Relaxed structures from a DFT study of Hf on Ir's site at the 1/2⟨110⟩ 60° dislocation in Ir (Fm-3m)

They can include metastable forms and reference structures, such as a clean host or a free molecule. Learned potentials proposed many of the starting structures, and made any amorphous part.

The defect in the dipole's cell (HfIr629), relaxed in PBEsol with the first 429 atoms held:
630
Lattice="41.2196 0 -0.6772 1.2199 26.5685 0.7014 0 0 8.1259" pbc="T T T"
Ir 34.02 0.874 -0.262
Ir 29.19 1.041 -0.292
Ir 24.336 1.26 -0.314
Ir 38.848 0.854 -0.192
Ir 35.643 3.057 -0.193
Ir 30.854 3.17 -0.224
Ir 26.027 3.374 -0.24
Ir 32.51 5.323 -0.163
Ir 27.737 5.492 -0.171
Ir 22.82 5.698 -0.175
Ir 40.429 3.069 -0.131
Ir 37.247 5.254 -0.142
Ir 34.148 7.5 -0.118
Ir 38.822 7.468 -0.115
Ir 29.502 7.641 -0.119
Ir 24.94 7.872 -0.109
Ir 20.484 8.04 -0.073
Ir 35.735 9.694 -0.085
Ir 40.367 9.702 -0.11
Ir 31.114 9.81 -0.072
Ir 26.536 10.019 -0.053
Ir 37.292 11.902 -0.063
Ir 38.824 14.131 -0.053
Ir 40.341 16.377 -0.074
Ir 41.806 18.627 -0.056
Ir 16.011 7.983 0.024
Ir 32.693 11.983 -0.032
Ir 28.119 12.183 -0.007
Ir 34.266 14.157 0.003
Ir 29.71 14.351 0.036
Ir 35.823 16.353 0.028
Ir 31.289 16.51 0.081
Ir 37.31 18.581 0.092
Ir 32.864 18.65 0.14
Ir 28.342 18.902 0.157
Ir 35.217 20.875 0.216
Ir 30.177 21.048 0.21
Ir 11.497 7.925 0.259
Ir 40.238 20.882 0.269
Ir 36.831 23.016 0.337
Ir 31.897 23.159 0.285
Ir 27.056 23.379 0.269
Ir 28.732 25.497 0.338
Ir 8.376 9.992 0.387
Ir 5.27 12.09 0.448
Ir 6.76 14.384 0.36
Ir 3.665 16.476 0.445
Ir 38.463 25.213 0.425
Ir 33.594 25.281 0.363
Ir 2.274 7.549 0.544
Ir 6.922 7.704 0.468
Ir 3.773 9.811 0.503
Ir 2.172 14.21 0.516
Ir 41.779 23.073 0.463
Ir 2.463 0.949 0.604
Ir 3.997 3.19 0.607
Ir 0.762 5.301 0.563
Ir 5.506 5.436 0.586
Ir 0.671 11.952 0.553
Ir 7.292 1.122 0.678
Ir 8.803 3.365 0.669
Ir 10.305 5.602 0.677
Ir 13.699 3.519 0.879
Ir 21.9 1.357 1.022
Ir 18.641 3.585 1.041
Ir 36.431 0.846 1.119
Ir 31.609 0.943 1.074
Ir 26.766 1.15 1.052
Ir 33.252 3.097 1.143
Ir 28.447 3.265 1.122
Ir 23.597 3.489 1.104
Ir 15.245 5.711 1.092
Ir 38.034 3.048 1.187
Ir 34.88 5.274 1.2
Ir 39.614 5.263 1.228
Ir 30.131 5.398 1.186
Ir 25.317 5.599 1.183
Ir 20.22 5.746 1.175
Ir 36.484 7.469 1.239
Ir 41.159 7.496 1.235
Ir 31.819 7.558 1.235
Ir 27.206 7.746 1.238
Ir 18.258 8.008 1.315
Ir 22.705 7.995 1.259
Ir 33.421 9.737 1.276
Ir 38.051 9.682 1.26
Ir 28.818 9.905 1.289
Ir 24.265 10.141 1.319
Ir 34.992 11.925 1.309
Ir 39.591 11.913 1.266
Ir 30.401 12.073 1.334
Ir 36.546 14.123 1.334
Ir 41.104 14.159 1.255
Ir 38.084 16.353 1.338
Ir 3.972 20.985 1.343
Ir 2.131 25.277 1.271
Ir 25.842 12.299 1.363
Ir 31.987 14.239 1.375
Ir 27.432 14.466 1.405
Ir 33.558 16.403 1.414
Ir 39.549 18.618 1.397
Ir 5.482 23.209 1.39
Ir 6.988 25.452 1.382
Ir 13.752 7.978 1.495
Ir 29.015 16.632 1.451
Ir 35.088 18.574 1.476
Ir 30.62 18.785 1.506
Ir 32.638 20.94 1.566
Ir 37.769 20.859 1.583
Ir 27.77 21.151 1.564
Ir 29.471 23.274 1.63
Ir 9.222 7.81 1.74
Ir 10.664 10.097 1.656
Ir 7.565 12.187 1.735
Ir 5.95 16.577 1.71
Ir 39.316 23.04 1.737
Ir 34.341 23.053 1.656
Ir 36.027 25.218 1.743
Ir 31.159 25.386 1.703
Ir 26.309 25.604 1.682
Ir 6.079 9.893 1.807
Ir 4.466 14.286 1.794
Ir 40.907 25.24 1.843
Ir 0.049 0.886 1.904
Ir 1.602 3.119 1.934
Ir 3.131 5.362 1.928
Ir 4.603 7.618 1.871
Ir 1.461 9.747 1.895
Ir 2.972 12.011 1.86
Ir 1.386 16.41 1.887
Ir 2.84 18.652 1.851
Ir 4.875 1.031 1.997
Ir 6.399 3.274 1.99
Ir 7.892 5.521 1.958
Ir 11.224 3.461 2.081
Ir 16.165 3.555 2.34
Ir 12.782 5.647 2.277
Ir 34.02 0.874 2.447
Ir 29.19 1.041 2.416
Ir 24.336 1.26 2.395
Ir 21.138 3.581 2.435
Ir 1.477 20.935 2.418
Ir 38.848 0.854 2.517
Ir 35.643 3.057 2.515
Ir 30.854 3.17 2.485
Ir 26.027 3.374 2.469
Ir 32.51 5.323 2.546
Ir 27.737 5.492 2.538
Ir 17.706 5.741 2.507
Ir 22.82 5.698 2.534
Ir 40.429 3.069 2.577
Ir 37.247 5.254 2.567
Ir 34.148 7.5 2.59
Ir 38.822 7.468 2.594
Ir 29.502 7.641 2.589
Ir 24.94 7.872 2.6
Ir 20.484 8.04 2.636
Ir 35.735 9.694 2.624
Ir 40.367 9.702 2.598
Ir 31.114 9.81 2.636
Ir 37.292 11.902 2.645
Ir 40.341 16.377 2.635
Ir 16.011 7.983 2.732
Ir 26.536 10.019 2.656
Ir 32.693 11.983 2.677
Ir 28.119 12.183 2.702
Ir 38.824 14.131 2.655
Ir 34.266 14.157 2.712
Ir 29.71 14.351 2.745
Ir 35.823 16.353 2.737
Ir 41.806 18.627 2.653
Ir 3.046 23.114 2.665
Ir 4.559 25.355 2.693
Ir 31.289 16.51 2.79
Ir 37.31 18.581 2.8
Ir 32.864 18.65 2.849
Ir 28.342 18.902 2.866
Ir 35.217 20.875 2.925
Ir 30.177 21.048 2.919
Ir 11.497 7.925 2.968
Ir 40.238 20.882 2.977
Ir 36.831 23.016 3.045
Ir 31.897 23.159 2.993
Ir 27.056 23.379 2.977
Ir 28.732 25.497 3.046
Ir 8.376 9.992 3.096
Ir 6.76 14.384 3.069
Ir 5.106 18.754 3.079
Ir 38.463 25.213 3.134
Ir 33.594 25.281 3.072
Ir 6.922 7.704 3.177
Ir 3.773 9.811 3.212
Ir 5.27 12.09 3.156
Ir 2.172 14.21 3.225
Ir 3.665 16.476 3.154
Ir 41.779 23.073 3.171
Ir 2.463 0.949 3.312
Ir 3.997 3.19 3.316
Ir 0.762 5.301 3.272
Ir 5.506 5.436 3.295
Ir 2.274 7.549 3.253
Ir 0.671 11.952 3.262
Ir 7.292 1.122 3.386
Ir 8.803 3.365 3.377
Ir 10.305 5.602 3.386
Ir 13.699 3.519 3.587
Ir 21.9 1.357 3.731
Ir 18.641 3.585 3.749
Ir 36.431 0.846 3.828
Ir 31.609 0.943 3.783
Ir 26.766 1.15 3.761
Ir 28.447 3.265 3.831
Ir 23.597 3.489 3.813
Ir 15.245 5.711 3.801
Ir 38.034 3.048 3.895
Ir 33.252 3.097 3.852
Ir 34.88 5.274 3.908
Ir 39.614 5.263 3.937
Ir 30.131 5.398 3.894
Ir 25.317 5.599 3.892
Ir 20.22 5.746 3.883
Ir 36.484 7.469 3.947
Ir 41.159 7.496 3.944
Ir 31.819 7.558 3.943
Ir 27.206 7.746 3.947
Ir 18.258 8.008 4.023
Ir 22.705 7.995 3.968
Ir 33.421 9.737 3.985
Ir 38.051 9.682 3.968
Ir 28.818 9.905 3.998
Ir 24.265 10.141 4.028
Ir 34.992 11.925 4.018
Ir 39.591 11.913 3.974
Ir 30.401 12.073 4.043
Ir 36.546 14.123 4.043
Ir 41.104 14.159 3.963
Ir 38.084 16.353 4.047
Ir 2.131 25.277 3.98
Ir 25.842 12.299 4.071
Ir 31.987 14.239 4.084
Ir 27.432 14.466 4.114
Ir 33.558 16.403 4.122
Ir 39.549 18.618 4.106
Ir 3.972 20.985 4.051
Ir 5.482 23.209 4.098
Ir 6.988 25.452 4.091
Ir 13.752 7.978 4.203
Ir 29.015 16.632 4.16
Ir 35.088 18.574 4.184
Ir 30.62 18.785 4.215
Ir 32.638 20.94 4.275
Ir 37.769 20.859 4.292
Ir 27.77 21.151 4.273
Ir 29.471 23.274 4.339
Ir 9.222 7.81 4.449
Ir 10.664 10.097 4.365
Ir 7.565 12.187 4.444
Ir 5.95 16.577 4.419
Ir 39.316 23.04 4.446
Ir 34.341 23.053 4.365
Ir 31.159 25.386 4.411
Ir 26.309 25.604 4.39
Ir 6.079 9.893 4.516
Ir 4.466 14.286 4.503
Ir 36.027 25.218 4.452
Ir 0.049 0.886 4.613
Ir 1.602 3.119 4.642
Ir 3.131 5.362 4.637
Ir 4.603 7.618 4.579
Ir 1.461 9.747 4.604
Ir 2.972 12.011 4.569
Ir 1.386 16.41 4.595
Ir 2.84 18.652 4.56
Ir 40.907 25.24 4.552
Ir 4.875 1.031 4.705
Ir 6.399 3.274 4.699
Ir 7.892 5.521 4.667
Ir 11.224 3.461 4.79
Ir 16.165 3.555 5.048
Ir 12.782 5.647 4.985
Ir 29.19 1.041 5.125
Ir 24.336 1.26 5.103
Ir 21.138 3.581 5.144
Ir 1.477 20.935 5.127
Ir 34.02 0.874 5.156
Ir 38.848 0.854 5.226
Ir 35.643 3.057 5.224
Ir 30.854 3.17 5.194
Ir 26.027 3.374 5.178
Ir 27.737 5.492 5.246
Ir 17.706 5.741 5.216
Ir 22.82 5.698 5.243
Ir 40.429 3.069 5.286
Ir 32.51 5.323 5.254
Ir 37.247 5.254 5.275
Ir 34.148 7.5 5.299
Ir 38.822 7.468 5.302
Ir 29.502 7.641 5.298
Ir 24.94 7.872 5.308
Ir 20.484 8.04 5.344
Ir 35.735 9.694 5.333
Ir 40.367 9.702 5.307
Ir 31.114 9.81 5.345
Ir 40.341 16.377 5.343
Ir 16.011 7.983 5.441
Ir 26.536 10.019 5.365
Ir 37.292 11.902 5.354
Ir 32.693 11.983 5.385
Ir 28.119 12.183 5.411
Ir 38.824 14.131 5.364
Ir 34.266 14.157 5.42
Ir 35.823 16.353 5.446
Ir 41.806 18.627 5.361
Ir 3.046 23.114 5.374
Ir 4.559 25.355 5.402
Ir 29.71 14.351 5.454
Ir 31.289 16.51 5.499
Ir 37.31 18.581 5.509
Ir 32.864 18.65 5.557
Ir 28.342 18.902 5.574
Ir 35.217 20.875 5.634
Ir 30.177 21.048 5.628
Ir 11.497 7.925 5.676
Ir 40.238 20.882 5.686
Ir 31.897 23.159 5.702
Ir 27.056 23.379 5.686
Ir 8.376 9.992 5.804
Ir 6.76 14.384 5.778
Ir 5.106 18.754 5.788
Ir 36.831 23.016 5.754
Ir 38.463 25.213 5.842
Ir 33.594 25.281 5.78
Ir 28.732 25.497 5.755
Ir 6.922 7.704 5.885
Ir 3.773 9.811 5.921
Ir 5.27 12.09 5.865
Ir 2.172 14.21 5.933
Ir 3.665 16.476 5.862
Ir 41.779 23.073 5.88
Ir 2.463 0.949 6.021
Ir 3.997 3.19 6.024
Ir 0.762 5.301 5.981
Ir 5.506 5.436 6.003
Ir 2.274 7.549 5.961
Ir 0.671 11.952 5.971
Ir 7.292 1.122 6.095
Ir 8.803 3.365 6.086
Ir 10.305 5.602 6.094
Ir 13.699 3.519 6.296
Ir 21.9 1.357 6.439
Ir 36.431 0.846 6.537
Ir 31.609 0.943 6.492
Ir 26.766 1.15 6.47
Ir 28.447 3.265 6.539
Ir 23.597 3.489 6.521
Ir 18.641 3.585 6.458
Ir 15.245 5.711 6.509
Ir 38.034 3.048 6.604
Ir 33.252 3.097 6.561
Ir 34.88 5.274 6.617
Ir 39.614 5.263 6.645
Ir 30.131 5.398 6.603
Ir 25.317 5.599 6.6
Ir 20.22 5.746 6.592
Ir 36.484 7.469 6.656
Ir 41.159 7.496 6.652
Ir 31.819 7.558 6.652
Ir 27.206 7.746 6.655
Ir 18.258 8.008 6.732
Ir 22.705 7.995 6.677
Ir 33.421 9.737 6.694
Ir 38.051 9.682 6.677
Ir 28.818 9.905 6.707
Ir 24.265 10.141 6.737
Ir 34.992 11.925 6.726
Ir 39.591 11.913 6.683
Ir 41.104 14.159 6.672
Ir 2.131 25.277 6.689
Ir 30.401 12.073 6.752
Ir 25.842 12.299 6.78
Ir 36.546 14.123 6.752
Ir 31.987 14.239 6.792
Ir 27.432 14.466 6.823
Ir 33.558 16.403 6.831
Ir 38.084 16.353 6.755
Ir 39.549 18.618 6.814
Ir 3.972 20.985 6.76
Ir 5.482 23.209 6.807
Ir 6.988 25.452 6.799
Ir 13.752 7.978 6.912
Ir 29.015 16.632 6.869
Ir 35.088 18.574 6.893
Ir 30.62 18.785 6.923
Ir 32.638 20.94 6.983
Ir 37.769 20.859 7.001
Ir 27.77 21.151 6.981
Ir 29.471 23.274 7.048
Ir 10.664 10.097 7.074
Ir 5.95 16.577 7.128
Ir 34.341 23.053 7.074
Ir 31.159 25.386 7.12
Ir 26.309 25.604 7.099
Ir 9.222 7.81 7.158
Ir 6.079 9.893 7.224
Ir 7.565 12.187 7.153
Ir 4.466 14.286 7.211
Ir 39.316 23.04 7.155
Ir 36.027 25.218 7.16
Ir 0.049 0.886 7.322
Ir 3.131 5.362 7.346
Ir 4.603 7.618 7.288
Ir 1.461 9.747 7.313
Ir 2.972 12.011 7.277
Ir 1.386 16.41 7.304
Ir 2.84 18.652 7.269
Ir 40.907 25.24 7.261
Ir 4.875 1.031 7.414
Ir 1.602 3.119 7.351
Ir 6.399 3.274 7.407
Ir 7.892 5.521 7.376
Ir 11.224 3.461 7.498
Ir 12.782 5.647 7.694
Ir 16.165 3.555 7.757
Ir 1.477 20.935 7.836
Ir 21.138 3.581 7.852
Ir 17.706 5.741 7.925
Ir 3.046 23.114 8.083
Ir 4.559 25.355 8.11
Ir 5.106 18.754 8.497
Ir 21.999 10.229 -0.011
Ir 23.565 12.402 0.024
Ir 17.475 10.24 0.074
Ir 19.006 12.482 0.069
Ir 25.147 14.569 0.064
Ir 15.954 14.683 0.139
Ir 20.558 14.692 0.09
Ir 26.729 16.739 0.108
Ir 22.123 16.883 0.119
Ir 12.945 10.177 0.213
Ir 14.444 12.43 0.158
Ir 11.351 14.569 0.23
Ir 23.718 19.074 0.158
Ir 25.387 21.241 0.207
Ir 9.858 12.286 0.304
Ir 23.894 25.695 0.314
Ir 12.144 1.306 0.773
Ir 17.029 1.388 0.948
Ir 19.733 10.258 1.377
Ir 21.286 12.465 1.398
Ir 22.853 14.647 1.432
Ir 15.215 10.217 1.49
Ir 16.725 12.461 1.461
Ir 13.652 14.636 1.535
Ir 18.261 14.675 1.451
Ir 24.431 16.825 1.47
Ir 15.174 16.898 1.516
Ir 19.804 16.92 1.477
Ir 12.008 19.035 1.525
Ir 26.039 19 1.511
Ir 16.707 19.131 1.517
Ir 21.413 19.12 1.498
Ir 8.784 21.143 1.482
Ir 13.536 21.286 1.501
Ir 18.267 21.348 1.534
Ir 10.288 23.389 1.458
Ir 15.066 23.551 1.501
Ir 11.816 25.633 1.456
Ir 12.153 12.37 1.579
Ir 9.052 14.482 1.645
Ir 10.541 16.765 1.585
Ir 7.396 18.868 1.625
Ir 23.013 21.309 1.555
Ir 24.655 23.469 1.614
Ir 19.867 23.558 1.582
Ir 16.654 25.749 1.566
Ir 21.484 25.75 1.647
Ir 9.718 1.219 2.072
Ir 14.584 1.355 2.226
Ir 19.471 1.399 2.349
Ir 21.997 10.229 2.698
Ir 23.565 12.402 2.733
Ir 17.475 10.243 2.782
Ir 19.007 12.476 2.78
Ir 25.147 14.569 2.773
Ir 15.953 14.679 2.847
Ir 20.55 14.695 2.8
Ir 26.729 16.74 2.817
Ir 17.494 16.897 2.839
Ir 22.118 16.89 2.829
Ir 6.394 21.055 2.807
Ir 11.165 21.219 2.85
Ir 7.886 23.301 2.781
Ir 12.688 23.465 2.838
Ir 9.406 25.545 2.773
Ir 12.945 10.175 2.921
Ir 14.444 12.426 2.865
Ir 11.347 14.568 2.937
Ir 12.853 16.837 2.896
Ir 9.703 18.959 2.925
Ir 14.345 19.093 2.864
Ir 19.073 19.142 2.853
Ir 23.723 19.074 2.869
Ir 25.383 21.241 2.915
Ir 20.643 21.345 2.899
Ir 15.895 21.359 2.861
Ir 17.475 23.559 2.904
Ir 14.229 25.708 2.859
Ir 9.857 12.285 3.013
Ir 8.242 16.678 2.994
Ir 22.264 23.531 2.952
Ir 23.895 25.697 3.023
Ir 19.07 25.767 2.969
Ir 12.144 1.307 3.484
Ir 17.029 1.387 3.657
Ir 19.733 10.256 4.088
Ir 21.286 12.467 4.106
Ir 22.852 14.648 4.139
Ir 15.216 10.217 4.199
Ir 16.726 12.467 4.17
Ir 13.638 14.609 4.243
Ir 18.253 14.699 4.173
Ir 24.429 16.826 4.177
Ir 15.158 16.869 4.221
Ir 19.8 16.924 4.191
Ir 12.031 19.034 4.244
Ir 26.04 19.001 4.222
Hf 16.71 19.136 4.217
Ir 21.389 19.122 4.22
Ir 8.787 21.142 4.19
Ir 13.54 21.283 4.213
Ir 18.291 21.377 4.24
Ir 10.289 23.388 4.165
Ir 15.078 23.53 4.222
Ir 11.818 25.631 4.163
Ir 12.153 12.372 4.288
Ir 10.546 16.768 4.293
Ir 7.395 18.867 4.335
Ir 23.007 21.306 4.264
Ir 24.654 23.468 4.322
Ir 19.892 23.584 4.291
Ir 16.652 25.743 4.275
Ir 9.053 14.482 4.354
Ir 21.484 25.75 4.356
Ir 9.718 1.219 4.781
Ir 14.584 1.355 4.934
Ir 19.47 1.399 5.057
Ir 21.997 10.228 5.406
Ir 23.565 12.402 5.441
Ir 17.474 10.243 5.491
Ir 19.007 12.476 5.483
Ir 25.147 14.57 5.481
Ir 20.55 14.695 5.508
Ir 26.729 16.74 5.525
Ir 22.119 16.89 5.537
Ir 6.394 21.055 5.516
Ir 7.886 23.302 5.489
Ir 12.687 23.465 5.546
Ir 9.406 25.545 5.481
Ir 12.945 10.175 5.63
Ir 14.444 12.425 5.577
Ir 11.348 14.568 5.649
Ir 15.953 14.679 5.557
Ir 12.853 16.838 5.606
Ir 17.493 16.896 5.563
Ir 9.703 18.959 5.63
Ir 14.346 19.093 5.589
Ir 19.072 19.144 5.58
Ir 23.723 19.073 5.573
Ir 11.166 21.219 5.558
Ir 25.384 21.241 5.624
Ir 20.642 21.345 5.608
Ir 15.895 21.36 5.588
Ir 17.475 23.558 5.613
Ir 14.228 25.708 5.563
Ir 9.857 12.285 5.722
Ir 8.242 16.678 5.703
Ir 22.263 23.532 5.665
Ir 23.896 25.697 5.732
Ir 19.07 25.766 5.681
Ir 12.146 1.306 6.194
Ir 17.029 1.388 6.367
Ir 19.733 10.258 6.798
Ir 21.286 12.466 6.813
Ir 22.853 14.648 6.846
Ir 15.215 10.216 6.908
Ir 16.725 12.459 6.879
Ir 13.652 14.636 6.949
Ir 18.259 14.674 6.891
Ir 24.431 16.826 6.885
Ir 15.174 16.897 6.926
Ir 19.804 16.921 6.903
Ir 26.039 19 6.932
Ir 16.707 19.131 6.918
Ir 21.412 19.122 6.939
Ir 8.784 21.143 6.897
Ir 13.535 21.286 6.926
Ir 18.267 21.347 6.944
Ir 10.289 23.389 6.873
Ir 15.067 23.551 6.942
Ir 11.816 25.633 6.871
Ir 12.153 12.37 6.997
Ir 10.542 16.764 7.002
Ir 7.396 18.868 7.045
Ir 12.008 19.034 6.966
Ir 23.013 21.309 6.972
Ir 24.655 23.469 7.031
Ir 19.867 23.557 6.996
Ir 16.654 25.749 6.983
Ir 9.053 14.482 7.063
Ir 21.484 25.75 7.066
Ir 9.716 1.218 7.489
Ir 14.582 1.357 7.643
Ir 19.469 1.398 7.765
Ir 6.393 21.056 8.224
Ir 7.886 23.302 8.198
Ir 9.405 25.545 8.19
Ir 12.857 16.841 8.314
Ir 17.489 16.919 8.266
Ir 9.708 18.96 8.34
Ir 14.368 19.095 8.288
Ir 19.048 19.14 8.28
Ir 11.159 21.225 8.266
Ir 15.902 21.335 8.287
Ir 20.638 21.342 8.316
Ir 12.679 23.467 8.255
Ir 17.473 23.554 8.322
Ir 14.231 25.703 8.274
Ir 8.24 16.678 8.411
Ir 22.259 23.53 8.371
Ir 19.07 25.763 8.387

The defect in the perfect supercell (HfIr242), relaxed in PBEsol with the first 39 atoms held:
243
Lattice="21.1117 0 1.3543 11.7287 19.9043 1.3543 0 0 8.1259" pbc="T T T"
Ir 7.037 6.635 1.354
Ir 8.601 8.846 1.354
Ir 7.819 4.423 2.709
Ir 9.383 6.635 2.709
Ir 6.255 8.846 2.709
Ir 10.947 8.846 2.709
Ir 17.202 11.058 2.709
Ir 21.894 11.058 2.709
Ir 18.766 13.27 2.709
Ir 20.33 15.481 2.709
Ir 7.037 6.635 4.063
Ir 8.601 8.846 4.063
Ir 19.548 11.058 4.063
Ir 24.239 11.058 4.063
Ir 21.112 13.27 4.063
Ir 7.819 4.423 5.417
Ir 9.383 6.635 5.417
Ir 6.255 8.846 5.417
Ir 10.947 8.846 5.417
Ir 17.202 11.058 5.417
Ir 21.894 11.058 5.417
Ir 18.766 13.27 5.417
Ir 20.33 15.481 5.417
Ir 7.037 6.635 6.772
Ir 8.601 8.846 6.772
Ir 19.548 11.058 6.772
Ir 24.239 11.058 6.772
Ir 21.112 13.27 6.772
Ir 7.819 4.423 8.126
Ir 9.383 6.635 8.126
Ir 6.255 8.846 8.126
Ir 10.947 8.846 8.126
Ir 17.202 11.058 8.126
Ir 21.894 11.058 8.126
Ir 18.766 13.27 8.126
Ir 20.33 15.481 8.126
Ir 19.548 11.058 9.48
Ir 24.239 11.058 9.48
Ir 21.112 13.27 9.48
Ir 0.027 0 0.008
Ir 2.376 -0.001 1.366
Ir 7.037 0 1.355
Ir 11.721 -0.001 1.353
Ir 16.392 -0.001 1.363
Ir 3.914 2.215 1.354
Ir 8.601 2.211 1.354
Ir 13.292 2.211 1.354
Ir 17.974 2.236 1.363
Ir 5.476 4.425 1.354
Ir 10.164 4.424 1.354
Ir 14.856 4.424 1.354
Ir 11.728 6.635 1.354
Ir 16.418 6.642 1.352
Ir 13.293 8.844 1.353
Ir 10.164 11.055 1.354
Ir 14.856 11.06 1.353
Ir 11.731 13.261 1.353
Ir 13.293 15.48 1.354
Ir 0.002 -0.001 2.71
Ir 4.694 0 2.709
Ir 9.381 0 2.71
Ir 14.043 0 2.721
Ir 18.767 0 2.699
Ir 1.564 2.21 2.708
Ir 6.26 2.213 2.708
Ir 10.942 2.213 2.708
Ir 15.637 2.212 2.712
Ir 20.326 2.205 2.704
Ir 3.128 4.424 2.708
Ir 12.509 4.425 2.707
Ir 21.893 4.423 2.708
Ir 17.191 4.452 2.721
Ir 4.692 6.635 2.709
Ir 14.072 6.637 2.708
Ir 18.767 6.641 2.708
Ir 23.458 6.636 2.709
Ir 15.638 8.848 2.71
Ir 20.331 8.849 2.709
Ir 25.021 8.846 2.709
Ir 7.818 11.055 2.709
Ir 12.511 11.056 2.71
Ir 26.583 11.055 2.709
Ir 9.381 13.262 2.709
Ir 14.077 13.267 2.708
Ir 23.456 13.268 2.709
Ir 28.149 13.264 2.711
Ir 10.957 15.452 2.721
Ir 15.64 15.48 2.708
Ir 25.017 15.479 2.711
Ir 29.712 15.477 2.71
Ir 12.511 17.692 2.713
Ir 17.206 17.692 2.708
Ir 21.892 17.692 2.709
Ir 26.581 17.692 2.71
Ir 31.285 17.667 2.718
Ir 2.377 -0.001 4.051
Ir 7.039 0 4.062
Ir 11.726 0 4.062
Ir 16.419 0.001 4.062
Ir 3.915 2.215 4.062
Ir 8.601 2.213 4.063
Ir 13.287 2.218 4.062
Ir 17.982 2.213 4.063
Ir 5.476 4.424 4.063
Ir 10.164 4.425 4.063
Ir 14.848 4.426 4.063
Ir 19.546 4.422 4.063
Ir 11.727 6.636 4.063
Ir 16.419 6.638 4.063
Ir 21.112 6.636 4.062
Ir 13.291 8.847 4.063
Ir 22.676 8.848 4.063
Ir 17.984 8.851 4.063
Ir 10.165 11.053 4.063
Ir 14.858 11.057 4.063
Ir 11.73 13.266 4.064
Ir 16.422 13.268 4.063
Ir 25.802 13.268 4.064
Ir 13.301 15.478 4.063
Ir 17.985 15.48 4.063
Ir 22.674 15.48 4.063
Ir 27.367 15.481 4.062
Ir 14.862 17.686 4.064
Ir 19.548 17.691 4.063
Ir 24.234 17.689 4.064
Ir 28.935 17.699 4.061
Ir 0.028 0 5.409
Ir 4.699 0.001 5.419
Ir 9.383 0 5.417
Ir 14.045 0.001 5.406
Ir 18.765 -0.001 5.427
Ir 1.568 2.213 5.417
Ir 6.257 2.213 5.417
Ir 10.943 2.213 5.418
Ir 15.638 2.212 5.413
Ir 20.326 2.205 5.42
Ir 3.132 4.425 5.416
Ir 12.509 4.424 5.418
Ir 21.894 4.423 5.419
Ir 17.192 4.452 5.405
Ir 4.693 6.636 5.417
Ir 14.072 6.637 5.418
Ir 18.768 6.641 5.418
Ir 23.458 6.636 5.416
Ir 15.638 8.848 5.416
Ir 20.331 8.849 5.417
Ir 25.021 8.846 5.417
Ir 7.818 11.055 5.417
Ir 12.511 11.056 5.417
Ir 26.584 11.056 5.418
Ir 9.382 13.263 5.418
Ir 14.077 13.267 5.419
Ir 23.457 13.269 5.417
Ir 28.149 13.268 5.418
Ir 10.958 15.452 5.406
Ir 15.641 15.479 5.419
Ir 25.021 15.48 5.418
Ir 29.715 15.482 5.418
Ir 12.512 17.693 5.414
Ir 17.207 17.691 5.419
Ir 21.889 17.691 5.418
Ir 26.586 17.694 5.418
Ir 31.279 17.691 5.418
Ir 2.353 0 6.771
Ir 7.037 0 6.772
Ir 11.722 0 6.774
Ir 16.393 -0.001 6.763
Ir 3.909 2.212 6.771
Ir 8.601 2.211 6.771
Ir 13.293 2.211 6.771
Ir 17.976 2.238 6.762
Ir 5.475 4.425 6.771
Ir 10.163 4.424 6.772
Ir 14.856 4.424 6.772
Ir 19.548 4.427 6.771
Ir 11.728 6.635 6.772
Ir 16.418 6.642 6.773
Ir 21.112 6.639 6.769
Ir 13.293 8.844 6.773
Ir 17.985 8.849 6.772
Ir 22.677 8.849 6.772
Ir 10.164 11.055 6.772
Ir 14.856 11.06 6.773
Ir 11.732 13.262 6.774
Ir 16.421 13.269 6.772
Ir 25.802 13.268 6.771
Ir 13.293 15.48 6.772
Ir 17.985 15.481 6.772
Ir 22.673 15.479 6.772
Ir 27.367 15.481 6.773
Ir 14.857 17.693 6.772
Ir 19.548 17.693 6.772
Ir 24.235 17.689 6.772
Ir 28.935 17.699 6.777
Ir 4.698 0 8.124
Ir 9.383 0 8.125
Ir 14.068 0 8.126
Hf 18.766 0 8.126
Ir 1.568 2.213 8.126
Ir 6.257 2.213 8.125
Ir 10.946 2.213 8.126
Ir 15.641 2.21 8.125
Ir 20.346 2.234 8.124
Ir 3.132 4.425 8.128
Ir 12.509 4.423 8.126
Ir 17.201 4.43 8.126
Ir 21.912 4.449 8.126
Ir 4.693 6.637 8.126
Ir 14.074 6.634 8.126
Ir 18.766 6.636 8.126
Ir 23.458 6.636 8.125
Ir 15.638 8.849 8.126
Ir 20.331 8.848 8.126
Ir 25.02 8.845 8.126
Ir 7.818 11.056 8.127
Ir 12.511 11.055 8.126
Ir 26.586 11.057 8.126
Ir 9.383 13.268 8.127
Ir 14.075 13.27 8.127
Ir 23.456 13.267 8.126
Ir 28.15 13.265 8.125
Ir 10.948 15.474 8.127
Ir 15.64 15.481 8.127
Ir 25.017 15.479 8.124
Ir 29.713 15.477 8.126
Ir 12.508 17.694 8.127
Ir 17.203 17.692 8.126
Ir 21.892 17.692 8.127
Ir 26.581 17.691 8.127
Ir 31.287 17.668 8.117
Ir 19.548 4.427 9.48
Ir 21.111 6.639 9.482
Ir 17.985 8.848 9.48
Ir 22.675 8.846 9.48
Ir 16.421 13.269 9.48
Ir 25.802 13.268 9.481
Ir 17.986 15.481 9.48
Ir 22.674 15.48 9.481
Ir 27.349 15.455 9.481
Ir 14.856 17.693 9.481
Ir 19.548 17.693 9.481
Ir 24.24 17.692 9.481
Ir 28.915 17.67 9.482
